Relaxed structures from a DFT study of Ti on Si's site at the Si core of the basal 30° Shockley partial in SiC (P63mc)

They can include metastable forms and reference structures, such as a clean host or a free molecule. Learned potentials proposed many of the starting structures, and made any amorphous part.

The defect in the dipole's cell (C448Si447Ti, charge -2, net moment 0.2 μB), relaxed in r2SCAN:
896
Lattice="19.1785 -20.1684 -0.681 18.2296 20.1684 0.7312 0 0 12.3107" pbc="T T T"
Si 11.867 0.267 0.043
Si 20.81 -2.199 0.127
Si 26.176 -2.137 0.146
C 15.393 -0.33 0.084
C 17.272 -17.956 0.198
Si 20.835 -17.333 0.198
C 20.892 -5.353 0.235
Si 19.102 -4.729 0.225
C 19.044 -2.833 0.155
C 24.395 -2.797 0.181
Si 15.488 -2.219 0.191
C 15.554 -15.433 0.294
C 20.889 -15.441 0.253
Si 19.115 -14.812 0.266
C 19.144 -12.913 0.297
C 24.504 -12.925 0.317
Si 15.587 -12.29 0.331
Si 20.928 -12.291 0.295
C 15.593 -10.403 0.328
C 20.932 -10.398 0.302
Si 17.37 -9.773 0.303
Si 22.714 -9.762 0.32
C 17.36 -7.879 0.282
C 22.703 -7.861 0.31
Si 15.582 -7.262 0.298
Si 20.917 -7.244 0.278
C 15.56 -5.376 0.269
C 26.269 -5.304 0.346
Si 13.78 -4.756 0.31
Si 24.466 -4.691 0.267
C 13.74 -2.863 0.274
Si 10.249 -2.316 0.335
C 13.808 -12.902 0.372
C 10.258 -10.391 0.43
C 26.288 -10.401 0.38
Si 12.038 -9.776 0.379
Si 28.071 -9.76 0.446
C 12.033 -7.893 0.357
Si 10.253 -7.286 0.418
Si 26.28 -7.207 0.383
C 10.249 -5.414 0.421
C 28.065 -7.848 0.47
Si 8.479 -4.784 0.495
C 8.487 -2.907 0.533
C 31.688 -5.357 0.599
Si 29.918 -4.674 0.563
Si 4.999 -2.22 0.649
Si 8.665 0.251 0.589
C 3.224 -2.846 0.666
Si 31.8 -2.187 0.729
C 5.076 -0.327 0.746
C 30.078 -2.832 0.754
Si 3.326 0.315 0.776
Si 35.424 0.322 0.844
C 31.898 -0.287 0.862
Si 30.152 0.368 0.934
C 3.427 2.203 0.873
Si 7.049 2.788 0.934
C 8.848 2.117 0.985
Si 33.741 2.844 0.971
C 7.092 4.687 0.996
Si 5.303 5.338 0.966
Si 7.113 7.863 1.041
C 30.215 2.266 1.054
Si 10.697 5.298 1.121
Si 32.02 5.373 1.079
C 10.691 7.213 1.124
Si 28.485 2.972 1.156
C 28.491 4.831 1.172
Si 26.712 5.419 1.245
C 26.709 7.298 1.235
Si 12.472 7.856 1.205
Si 28.49 7.902 1.177
C 12.466 9.756 1.214
Si 24.928 10.398 1.229
C 24.93 12.28 1.223
Si 12.476 12.927 1.247
C 24.995 2.255 1.32
Si 12.522 2.787 1.35
C 12.497 4.685 1.256
C 23.181 4.753 1.323
Si 16.077 5.349 1.326
Si 21.405 5.371 1.342
C 16.053 7.245 1.283
C 21.384 7.264 1.31
Si 17.829 7.876 1.304
Si 23.155 7.896 1.286
C 17.82 9.764 1.292
C 23.15 9.776 1.267
Si 14.25 10.391 1.26
Si 19.598 10.399 1.292
C 14.258 12.288 1.282
C 19.607 12.291 1.3
Si 17.83 12.916 1.308
Si 23.16 12.908 1.27
C 17.859 14.803 1.341
C 23.176 14.79 1.3
Si 16.086 15.44 1.341
Si 21.412 15.431 1.337
Si 25.077 0.352 1.432
C 14.339 2.19 1.418
C 19.703 2.216 1.425
Si 17.917 2.837 1.424
Si 23.224 2.863 1.372
C 17.865 4.726 1.357
C 16.144 17.334 1.406
Si 17.928 17.965 1.42
C 23.338 -0.293 1.522
Si 19.804 0.32 1.531
C 18.008 19.859 1.499
C 18.055 -0.321 1.571
Si 14.45 0.299 1.597
C 19.933 -17.959 1.723
Si 18.168 -17.33 1.745
C 16.389 -2.846 1.73
C 21.715 -2.821 1.691
Si 18.145 -2.21 1.682
Si 23.487 -2.179 1.682
C 12.662 -0.351 1.691
C 18.217 -15.439 1.8
Si 16.448 -14.808 1.832
Si 21.794 -14.817 1.8
C 21.821 -12.916 1.833
Si 18.254 -12.292 1.84
C 18.26 -10.402 1.841
Si 20.039 -9.769 1.837
C 14.693 -7.881 1.846
C 20.028 -7.872 1.819
Si 18.246 -7.253 1.813
C 18.221 -5.365 1.776
C 23.574 -5.334 1.809
Si 16.439 -4.739 1.79
Si 21.777 -4.717 1.768
C 27.226 -2.714 1.774
Si 12.826 -2.233 1.805
C 16.474 -12.912 1.862
Si 12.927 -12.277 1.921
Si 23.608 -12.294 1.852
C 12.928 -10.397 1.91
C 23.61 -10.396 1.866
Si 14.703 -9.773 1.869
Si 25.393 -9.758 1.909
C 25.384 -7.849 1.912
Si 12.913 -7.267 1.883
Si 23.595 -7.229 1.853
C 12.893 -5.38 1.866
Si 11.113 -4.758 1.943
Si 27.199 -4.646 1.877
C 11.066 -2.832 1.949
Si 9.366 -9.776 1.977
C 9.363 -7.899 1.962
Si 7.59 -7.277 2.022
Si 28.965 -7.217 2.029
C 7.599 -5.401 2.044
C 28.977 -5.319 2.048
Si 5.839 -4.75 2.104
Si 7.665 -2.257 2.115
Si 32.593 -4.713 2.163
C 5.878 -2.857 2.162
Si 2.351 -2.207 2.216
Si 29.095 -2.148 2.159
C 7.827 -0.367 2.192
C 32.684 -2.821 2.26
Si 34.457 -2.198 2.285
C 2.423 -0.314 2.293
Si 0.67 0.321 2.319
Si 6.025 0.29 2.274
C 34.534 -0.303 2.378
Si 32.772 0.334 2.417
Si 27.637 0.55 2.361
C 6.127 2.176 2.442
Si 4.344 2.821 2.429
C 29.281 -0.279 2.482
C 32.852 2.225 2.511
C 4.396 4.714 2.489
Si 9.78 2.729 2.615
Si 31.1 2.871 2.584
C 9.792 4.648 2.624
C 31.13 4.76 2.629
Si 8 5.311 2.559
C 8.01 7.224 2.585
C 27.619 2.372 2.72
Si 29.373 5.418 2.703
C 29.378 7.297 2.71
Si 9.793 7.853 2.652
C 9.788 9.758 2.675
Si 11.57 10.397 2.743
Si 25.853 2.917 2.829
C 25.827 4.792 2.802
Si 13.394 5.33 2.797
Si 24.056 5.395 2.846
C 13.376 7.232 2.759
C 18.722 7.255 2.85
C 24.044 7.282 2.822
Si 15.155 7.867 2.81
Si 20.494 7.884 2.846
Si 25.819 7.902 2.78
C 15.146 9.758 2.806
C 20.487 9.769 2.83
C 25.816 9.777 2.761
Si 16.927 10.395 2.829
Si 22.263 10.402 2.81
C 11.57 12.302 2.77
C 16.936 12.289 2.842
C 22.27 12.289 2.811
Si 15.156 12.917 2.83
Si 20.497 12.915 2.839
C 11.607 2.136 2.891
C 22.353 2.231 2.93
Si 15.237 2.825 2.946
C 15.191 4.714 2.865
C 20.526 4.736 2.893
Si 18.745 5.36 2.889
C 15.188 14.806 2.866
C 20.521 14.8 2.871
Si 18.753 15.437 2.889
C 18.802 17.329 2.949
C 26.048 -0.247 2.988
Si 22.444 0.336 3.041
C 17.035 2.206 2.972
Si 20.576 2.847 2.951
C 15.401 -0.334 3.128
C 20.694 -0.31 3.088
Si 17.147 0.311 3.085
C 19.042 -2.834 3.236
C 24.447 -2.786 3.244
Si 20.807 -2.199 3.208
C 17.275 -17.955 3.278
Si 20.837 -17.333 3.273
C 20.89 -15.442 3.33
Si 19.115 -14.812 3.343
C 15.56 -5.376 3.344
C 20.89 -5.354 3.314
Si 19.101 -4.729 3.303
Si 24.479 -4.688 3.34
C 13.74 -2.867 3.331
Si 15.488 -2.222 3.255
Si 26.245 -2.117 3.251
Si 11.79 0.256 3.292
C 15.556 -15.432 3.373
C 19.144 -12.914 3.375
C 24.502 -12.923 3.394
Si 15.588 -12.29 3.408
Si 20.928 -12.291 3.373
C 15.593 -10.403 3.403
C 20.932 -10.399 3.379
Si 17.37 -9.773 3.38
Si 22.713 -9.764 3.398
C 12.033 -7.893 3.434
C 17.36 -7.88 3.358
C 22.701 -7.863 3.387
Si 15.582 -7.262 3.375
Si 20.916 -7.245 3.356
C 26.283 -5.295 3.415
Si 13.781 -4.758 3.382
C 13.809 -12.901 3.451
C 10.257 -10.39 3.509
C 26.288 -10.403 3.457
Si 12.038 -9.776 3.455
Si 28.07 -9.765 3.524
C 28.065 -7.855 3.548
Si 10.253 -7.288 3.486
Si 26.284 -7.206 3.457
C 10.248 -5.417 3.491
Si 8.476 -4.79 3.584
Si 29.894 -4.69 3.623
C 8.475 -2.917 3.644
Si 10.228 -2.315 3.596
C 31.676 -5.346 3.675
C 3.225 -2.845 3.737
C 29.945 -2.796 3.722
Si 5.002 -2.219 3.718
Si 31.762 -2.185 3.788
C 5.085 -0.326 3.789
Si 3.33 0.315 3.834
Si 8.592 0.265 3.837
C 31.868 -0.29 3.949
Si 35.429 0.324 3.925
C 3.43 2.203 3.948
Si 30.108 0.357 4.025
Si 7.035 2.804 4.02
Si 5.3 5.342 4.043
C 8.813 2.14 4.082
C 30.209 2.247 4.126
Si 33.744 2.846 4.051
C 7.084 4.697 4.075
Si 7.112 7.861 4.118
C 10.217 -0.506 4.157
Si 28.477 2.926 4.241
Si 10.698 5.299 4.195
Si 32.022 5.375 4.159
C 10.692 7.213 4.199
C 12.503 4.689 4.327
C 28.487 4.805 4.254
Si 26.714 5.413 4.323
C 26.71 7.295 4.313
Si 12.473 7.855 4.282
Si 28.489 7.904 4.256
C 12.466 9.754 4.292
C 23.151 9.776 4.344
Si 14.249 10.392 4.338
Si 24.928 10.399 4.306
C 24.931 12.281 4.3
Si 12.472 12.929 4.324
Si 23.16 12.909 4.345
C 24.995 2.261 4.392
Si 12.535 2.797 4.421
Si 23.224 2.864 4.446
C 17.863 4.725 4.435
C 23.181 4.754 4.4
Si 16.075 5.348 4.404
Si 21.405 5.372 4.419
C 16.052 7.245 4.361
C 21.384 7.264 4.387
Si 17.828 7.876 4.382
Si 23.155 7.895 4.363
C 17.82 9.764 4.37
Si 19.598 10.399 4.37
C 14.255 12.292 4.359
C 19.606 12.291 4.378
Si 17.83 12.916 4.386
C 17.86 14.803 4.42
C 23.177 14.791 4.373
Si 16.088 15.44 4.42
Si 21.413 15.432 4.412
Si 25.112 0.365 4.495
C 14.356 2.192 4.49
C 19.7 2.216 4.504
Si 17.913 2.835 4.502
C 16.155 17.333 4.492
Si 17.934 17.965 4.503
C 23.357 -0.289 4.581
Si 19.793 0.32 4.609
C 18.011 19.859 4.58
Si 23.505 -2.175 4.747
C 12.846 -0.367 4.748
C 18.036 -0.32 4.651
Si 14.535 0.298 4.659
C 19.937 -17.959 4.801
Si 18.17 -17.33 4.824
Si 21.781 -4.717 4.842
C 16.376 -2.843 4.808
C 21.728 -2.82 4.76
Si 18.135 -2.209 4.759
C 18.219 -15.439 4.878
Si 16.449 -14.808 4.911
Si 21.791 -14.813 4.879
C 16.474 -12.912 4.94
C 21.82 -12.914 4.911
Si 18.254 -12.292 4.918
Si 23.608 -12.295 4.931
C 18.259 -10.402 4.919
C 23.61 -10.397 4.943
Si 14.708 -9.779 4.947
Si 20.038 -9.77 4.915
C 14.704 -7.894 4.924
C 20.026 -7.873 4.897
Si 18.244 -7.254 4.891
Si 23.596 -7.23 4.927
C 12.926 -5.419 4.943
C 18.217 -5.365 4.853
C 23.578 -5.336 4.879
Si 16.433 -4.738 4.868
C 27.196 -2.729 4.876
Si 12.872 -2.261 4.879
Si 12.927 -12.276 4.998
C 12.929 -10.396 4.988
Si 25.393 -9.759 4.985
C 9.366 -7.892 5.041
C 25.385 -7.848 4.985
Si 12.93 -7.287 4.961
Si 11.153 -4.838 5.017
Si 27.188 -4.656 4.966
C 11.166 -3.008 5.018
Si 9.367 -9.772 5.056
Si 7.589 -7.278 5.101
Si 28.963 -7.222 5.106
C 7.591 -5.406 5.125
C 28.972 -5.323 5.122
Si 5.83 -4.756 5.183
Si 32.585 -4.719 5.24
C 5.846 -2.87 5.242
Si 7.602 -2.249 5.197
Si 29.026 -2.144 5.228
C 32.647 -2.827 5.317
Si 2.361 -2.207 5.295
C 7.615 -0.358 5.292
Si 34.442 -2.2 5.352
C 2.443 -0.313 5.37
Si 0.679 0.32 5.397
Si 5.929 0.306 5.366
C 29.164 -0.26 5.534
C 34.532 -0.306 5.45
Si 32.775 0.33 5.487
C 6.103 2.189 5.522
Si 4.334 2.832 5.508
C 32.851 2.221 5.586
C 4.39 4.721 5.567
Si 8.002 5.311 5.635
Si 9.798 2.743 5.683
Si 31.098 2.861 5.657
C 9.798 4.655 5.701
C 31.129 4.753 5.703
C 8.01 7.223 5.663
Si 9.794 7.851 5.729
C 27.59 2.371 5.79
Si 29.374 5.417 5.773
C 13.375 7.229 5.838
C 29.379 7.296 5.784
C 9.788 9.755 5.753
C 25.817 9.778 5.838
Si 11.569 10.396 5.821
C 11.569 12.301 5.847
C 10.244 -0.515 5.896
Si 25.837 2.925 5.903
C 15.189 4.713 5.946
C 25.821 4.797 5.881
Si 13.392 5.327 5.878
Si 24.052 5.398 5.924
C 18.722 7.254 5.927
C 24.043 7.284 5.9
Si 15.154 7.866 5.888
Si 20.495 7.884 5.924
Si 25.82 7.902 5.857
C 15.145 9.758 5.883
C 20.488 9.769 5.908
Si 16.926 10.395 5.906
Si 22.264 10.402 5.888
C 16.934 12.29 5.92
C 22.271 12.291 5.889
Si 15.154 12.917 5.908
Si 20.498 12.915 5.917
C 15.184 14.807 5.942
C 20.523 14.801 5.948
C 25.943 -0.285 6.043
C 11.638 2.155 5.951
C 22.355 2.23 6.005
Si 15.234 2.823 6.027
Si 20.577 2.846 6.027
C 20.527 4.736 5.97
Si 18.746 5.36 5.966
Si 18.755 15.437 5.967
C 18.811 17.33 6.028
Si 22.452 0.334 6.107
C 17.033 2.206 6.054
C 15.392 -0.33 6.239
C 20.699 -0.311 6.158
Si 11.867 0.266 6.199
Si 17.142 0.312 6.183
Si 27.59 0.55 6.153
C 19.041 -2.834 6.305
C 24.421 -2.801 6.323
Si 15.487 -2.219 6.346
Si 20.806 -2.2 6.276
Si 26.205 -2.143 6.336
C 17.273 -17.957 6.354
Si 20.836 -17.333 6.354
C 20.89 -15.441 6.408
Si 19.116 -14.812 6.421
C 17.36 -7.88 6.437
Si 20.916 -7.246 6.432
C 15.559 -5.376 6.425
C 20.889 -5.355 6.386
Si 19.1 -4.729 6.378
Si 24.468 -4.698 6.418
C 13.739 -2.863 6.429
C 15.554 -15.434 6.45
C 13.808 -12.903 6.527
C 19.144 -12.914 6.453
C 24.504 -12.927 6.472
Si 15.587 -12.29 6.487
Si 20.927 -12.292 6.451
C 15.593 -10.404 6.483
C 20.931 -10.399 6.457
C 26.287 -10.406 6.534
Si 12.037 -9.776 6.534
Si 17.369 -9.774 6.458
Si 22.713 -9.764 6.474
C 12.033 -7.893 6.512
C 22.701 -7.864 6.462
Si 15.581 -7.262 6.453
Si 26.281 -7.213 6.535
C 26.273 -5.304 6.495
Si 13.78 -4.756 6.466
Si 10.249 -2.316 6.49
C 10.258 -10.392 6.586
Si 28.069 -9.768 6.601
C 28.063 -7.861 6.623
Si 10.253 -7.286 6.573
C 10.249 -5.414 6.576
Si 8.479 -4.784 6.65
Si 29.891 -4.696 6.693
C 8.487 -2.907 6.689
C 29.934 -2.803 6.747
Si 8.665 0.251 6.744
C 31.674 -5.35 6.753
C 3.226 -2.846 6.822
Si 5.001 -2.22 6.805
Si 31.754 -2.196 6.859
C 5.076 -0.327 6.902
Si 3.327 0.315 6.932
C 31.879 -0.3 7.008
Si 35.423 0.322 7.002
C 3.428 2.203 7.029
Si 30.139 0.337 7.093
C 8.848 2.116 7.141
Si 7.05 2.788 7.09
Si 33.741 2.842 7.129
Si 5.303 5.337 7.121
C 30.202 2.24 7.196
C 7.092 4.686 7.151
Si 32.02 5.372 7.236
Si 7.112 7.86 7.195
Si 28.48 2.964 7.312
C 28.49 4.824 7.327
Si 10.697 5.298 7.276
C 10.691 7.213 7.279
Si 28.49 7.901 7.333
C 12.497 4.685 7.412
Si 26.712 5.416 7.401
C 16.053 7.245 7.438
C 26.709 7.296 7.391
Si 12.472 7.855 7.36
Si 23.155 7.895 7.441
C 12.466 9.754 7.369
C 17.82 9.764 7.447
C 23.151 9.775 7.422
Si 14.249 10.391 7.416
Si 19.598 10.399 7.448
Si 24.928 10.398 7.385
C 14.255 12.29 7.437
C 24.93 12.279 7.379
Si 12.471 12.927 7.403
Si 23.16 12.908 7.425
C 24.993 2.253 7.472
Si 12.522 2.787 7.505
Si 23.222 2.863 7.526
C 17.865 4.726 7.512
C 23.181 4.753 7.478
Si 16.077 5.349 7.481
Si 21.405 5.371 7.498
C 21.384 7.264 7.465
Si 17.828 7.876 7.459
C 19.606 12.291 7.454
Si 17.83 12.916 7.463
C 17.858 14.803 7.495
C 23.177 14.79 7.456
Si 16.086 15.439 7.497
Si 21.413 15.431 7.493
Si 25.066 0.349 7.587
C 14.339 2.19 7.574
C 19.703 2.216 7.58
Si 17.916 2.837 7.579
C 16.146 17.333 7.56
Si 17.93 17.965 7.575
C 18.055 -0.322 7.726
C 23.33 -0.298 7.67
Si 19.803 0.32 7.685
C 18.007 19.859 7.654
C 21.705 -2.825 7.832
Si 18.145 -2.211 7.836
Si 23.473 -2.186 7.82
C 12.662 -0.351 7.847
Si 14.45 0.299 7.753
C 19.933 -17.959 7.879
Si 18.168 -17.33 7.901
C 18.221 -5.365 7.931
Si 16.439 -4.74 7.945
Si 21.774 -4.719 7.918
C 16.389 -2.846 7.884
C 27.189 -2.729 7.946
C 18.218 -15.439 7.955
Si 16.448 -14.809 7.988
Si 21.794 -14.817 7.956
C 16.474 -12.913 8.017
C 21.821 -12.916 7.988
Si 18.254 -12.292 7.996
Si 23.607 -12.295 8.008
C 18.26 -10.402 7.996
C 23.608 -10.398 8.021
Si 14.703 -9.773 8.025
Si 20.039 -9.769 7.992
C 14.693 -7.881 8.002
C 20.028 -7.872 7.974
Si 12.913 -7.267 8.039
Si 18.246 -7.254 7.968
Si 23.593 -7.233 8.004
C 12.893 -5.38 8.021
C 23.569 -5.341 7.956
Si 27.184 -4.66 8.043
Si 12.827 -2.233 7.961
Si 12.926 -12.278 8.076
C 12.928 -10.398 8.065
Si 9.365 -9.776 8.133
Si 25.392 -9.762 8.062
C 9.363 -7.899 8.118
C 25.381 -7.856 8.061
Si 11.113 -4.758 8.098
C 11.066 -2.832 8.104
Si 7.59 -7.277 8.178
Si 28.961 -7.226 8.179
C 7.599 -5.402 8.2
C 28.966 -5.335 8.188
Si 5.84 -4.75 8.26
Si 32.587 -4.721 8.319
C 5.879 -2.857 8.318
Si 7.665 -2.257 8.271
Si 29.057 -2.175 8.302
C 7.827 -0.367 8.348
C 32.657 -2.828 8.386
Si 2.351 -2.207 8.372
Si 34.441 -2.202 8.425
C 2.423 -0.314 8.448
Si 6.025 0.29 8.43
C 34.524 -0.307 8.529
Si 0.669 0.321 8.474
Si 27.63 0.535 8.515
C 29.266 -0.304 8.639
Si 32.759 0.324 8.575
C 6.127 2.176 8.597
Si 4.344 2.821 8.585
C 4.396 4.714 8.644
C 32.846 2.217 8.662
Si 31.091 2.856 8.738
Si 8 5.311 8.714
C 8.01 7.223 8.741
Si 9.78 2.729 8.77
C 9.792 4.647 8.78
C 31.127 4.751 8.778
Si 9.793 7.852 8.808
C 9.787 9.757 8.832
C 27.615 2.36 8.873
Si 29.372 5.413 8.859
C 13.376 7.232 8.915
C 29.378 7.294 8.865
Si 25.82 7.901 8.935
C 25.816 9.776 8.916
Si 11.569 10.395 8.898
C 11.569 12.298 8.925
C 11.607 2.136 9.047
Si 25.851 2.913 8.984
C 15.191 4.714 9.02
C 20.526 4.736 9.048
C 25.827 4.789 8.957
Si 13.394 5.33 8.953
Si 18.745 5.36 9.044
Si 24.056 5.394 9.002
C 18.722 7.254 9.005
C 24.044 7.281 8.978
Si 15.155 7.866 8.965
Si 20.494 7.883 9.001
C 15.146 9.757 8.96
C 20.487 9.769 8.985
Si 16.927 10.394 8.984
Si 22.263 10.402 8.965
C 16.935 12.289 8.997
C 22.27 12.289 8.966
Si 15.155 12.916 8.986
Si 20.497 12.915 8.994
C 15.186 14.804 9.018
C 20.521 14.8 9.026
Si 18.753 15.436 9.044
C 26.03 -0.254 9.132
C 17.036 2.206 9.127
C 22.353 2.23 9.084
Si 15.238 2.824 9.102
Si 20.576 2.846 9.105
C 18.802 17.329 9.103
C 20.693 -0.311 9.242
Si 17.148 0.31 9.24
Si 22.443 0.333 9.195
C 15.401 -0.334 9.284
C 17.272 -17.957 9.431
Si 20.837 -17.333 9.429
C 19.041 -2.834 9.389
C 24.387 -2.793 9.373
Si 15.489 -2.222 9.411
Si 20.805 -2.2 9.359
Si 26.172 -2.14 9.394
Si 11.79 0.256 9.447
C 15.555 -15.434 9.526
C 20.89 -15.442 9.486
Si 19.115 -14.812 9.498
C 19.144 -12.914 9.53
C 24.502 -12.923 9.55
Si 20.928 -12.291 9.528
C 20.932 -10.398 9.534
Si 17.37 -9.773 9.535
C 17.361 -7.88 9.513
C 22.702 -7.863 9.542
Si 15.582 -7.262 9.53
Si 20.916 -7.245 9.511
C 15.561 -5.376 9.499
C 20.89 -5.354 9.468
Si 13.782 -4.758 9.538
Si 19.101 -4.729 9.458
Si 24.465 -4.692 9.488
C 13.741 -2.867 9.486
C 13.809 -12.903 9.604
Si 15.588 -12.291 9.563
C 15.593 -10.404 9.558
C 26.288 -10.402 9.613
Si 12.037 -9.776 9.61
Si 22.714 -9.764 9.553
C 12.033 -7.893 9.589
Si 10.253 -7.288 9.641
Si 26.278 -7.216 9.608
C 10.248 -5.417 9.647
C 26.262 -5.322 9.558
C 10.257 -10.39 9.664
Si 28.071 -9.762 9.681
C 28.065 -7.851 9.705
Si 8.477 -4.79 9.739
Si 29.91 -4.71 9.748
C 30 -2.876 9.734
C 31.688 -5.37 9.831
C 8.475 -2.918 9.8
Si 10.228 -2.315 9.751
C 3.224 -2.845 9.893
Si 5.001 -2.219 9.874
Si 31.741 -2.199 9.931
C 5.084 -0.326 9.945
Si 3.33 0.315 9.989
Si 8.592 0.265 9.993
C 31.861 -0.302 10.103
Si 35.424 0.321 10.078
C 3.43 2.203 10.103
Si 30.093 0.325 10.212
C 8.813 2.14 10.237
Si 7.035 2.804 10.176
Si 33.74 2.843 10.204
C 7.084 4.697 10.23
Si 5.3 5.342 10.199
C 10.218 -0.506 10.312
C 30.207 2.239 10.274
Si 32.02 5.372 10.311
Si 7.112 7.862 10.274
Si 28.477 2.917 10.398
C 28.486 4.8 10.407
Si 10.698 5.299 10.351
C 10.692 7.213 10.356
Si 12.473 7.855 10.438
Si 28.489 7.903 10.411
C 12.466 9.755 10.448
C 24.995 2.263 10.548
C 12.503 4.689 10.483
Si 26.714 5.411 10.479
C 16.053 7.244 10.516
C 21.384 7.264 10.542
C 26.71 7.294 10.468
Si 17.828 7.875 10.537
Si 23.155 7.895 10.518
C 17.82 9.763 10.525
C 23.151 9.776 10.499
Si 14.251 10.389 10.494
Si 19.598 10.398 10.525
Si 24.928 10.399 10.461
C 14.259 12.284 10.515
C 19.606 12.291 10.533
C 24.93 12.281 10.455
Si 12.478 12.92 10.481
Si 17.83 12.915 10.542
Si 23.16 12.909 10.501
C 23.177 14.791 10.529
Si 25.111 0.368 10.648
C 14.356 2.192 10.646
Si 12.535 2.797 10.576
Si 23.224 2.864 10.601
C 17.864 4.725 10.59
C 23.18 4.754 10.555
Si 16.075 5.348 10.559
Si 21.405 5.372 10.575
C 17.859 14.802 10.574
Si 16.086 15.438 10.574
Si 21.412 15.432 10.568
C 16.144 17.331 10.637
C 23.355 -0.289 10.735
C 19.701 2.215 10.66
Si 17.914 2.835 10.658
Si 17.927 17.964 10.653
C 18.007 19.858 10.733
C 18.038 -0.32 10.807
Si 14.535 0.298 10.815
Si 19.795 0.319 10.765
C 21.717 -2.82 10.916
Si 18.138 -2.209 10.915
Si 23.49 -2.177 10.899
C 12.847 -0.367 10.903
C 19.936 -17.96 10.956
Si 18.168 -17.331 10.978
C 18.218 -15.439 11.033
Si 21.791 -14.813 11.035
Si 18.245 -7.253 11.046
C 18.218 -5.364 11.009
C 23.575 -5.334 11.036
Si 16.434 -4.738 11.024
Si 21.779 -4.716 10.998
C 16.378 -2.843 10.964
C 26.98 -2.791 10.954
Si 12.872 -2.26 11.035
Si 16.448 -14.809 11.065
C 16.473 -12.912 11.095
C 21.82 -12.913 11.066
Si 18.254 -12.292 11.073
Si 23.608 -12.294 11.086
C 12.929 -10.397 11.143
C 18.259 -10.401 11.074
C 23.609 -10.396 11.1
Si 14.708 -9.779 11.102
Si 20.038 -9.769 11.07
Si 25.393 -9.758 11.142
C 14.705 -7.894 11.079
C 20.027 -7.872 11.053
C 25.384 -7.849 11.143
Si 12.93 -7.287 11.116
Si 23.596 -7.229 11.083
C 12.927 -5.419 11.099
Si 27.141 -4.648 11.105
Si 12.927 -12.277 11.152
Si 9.367 -9.772 11.211
C 9.365 -7.892 11.196
Si 11.153 -4.838 11.172
C 11.167 -3.008 11.174
Si 7.589 -7.278 11.257
Si 28.961 -7.198 11.264
C 7.591 -5.406 11.28
C 28.967 -5.28 11.275
Si 5.83 -4.756 11.338
Si 32.588 -4.723 11.394
C 5.845 -2.87 11.397
Ti 28.956 -2.259 11.434
Si 2.358 -2.207 11.449
Si 7.602 -2.249 11.352
C 7.615 -0.358 11.448
C 32.651 -2.83 11.467
Si 34.439 -2.202 11.502
C 2.441 -0.314 11.525
Si 5.929 0.306 11.521
C 34.533 -0.307 11.603
Si 0.677 0.319 11.551
Si 32.774 0.327 11.641
C 6.103 2.189 11.678
C 32.85 2.221 11.738
Si 4.334 2.832 11.664
C 4.39 4.722 11.722
C 29.191 -0.18 11.753
Si 9.798 2.743 11.838
Si 31.096 2.861 11.808
Si 8.002 5.312 11.791
C 8.01 7.224 11.819
C 9.798 4.655 11.857
C 31.129 4.755 11.855
Si 29.373 5.417 11.926
C 29.379 7.296 11.938
Si 9.793 7.852 11.885
C 9.787 9.757 11.909
C 27.585 2.381 11.951
C 25.819 4.801 12.037
Si 13.392 5.327 12.034
C 13.375 7.229 11.994
Si 15.154 7.865 12.043
Si 25.819 7.902 12.012
C 15.146 9.756 12.039
C 25.817 9.778 11.993
Si 11.567 10.399 11.977
Si 22.264 10.402 12.043
C 11.567 12.306 12.004
C 22.271 12.291 12.044
C 10.244 -0.515 12.052
C 11.638 2.155 12.106
Si 25.837 2.929 12.06
C 15.189 4.713 12.101
C 20.527 4.735 12.125
Si 18.746 5.36 12.121
Si 24.051 5.4 12.079
C 18.722 7.254 12.082
C 24.041 7.285 12.055
Si 20.495 7.884 12.079
C 20.488 9.769 12.063
Si 16.927 10.394 12.062
C 16.936 12.288 12.075
Si 15.156 12.916 12.064
Si 20.498 12.915 12.072
C 15.187 14.804 12.097
C 20.522 14.801 12.103
Si 18.754 15.437 12.122
C 25.945 -0.275 12.195
C 17.033 2.206 12.209
C 22.357 2.23 12.162
Si 15.234 2.823 12.182
Si 20.578 2.846 12.183
C 18.805 17.33 12.181
C 20.703 -0.31 12.317
Si 17.143 0.312 12.338
Si 22.456 0.334 12.265
Si 27.602 0.555 12.323
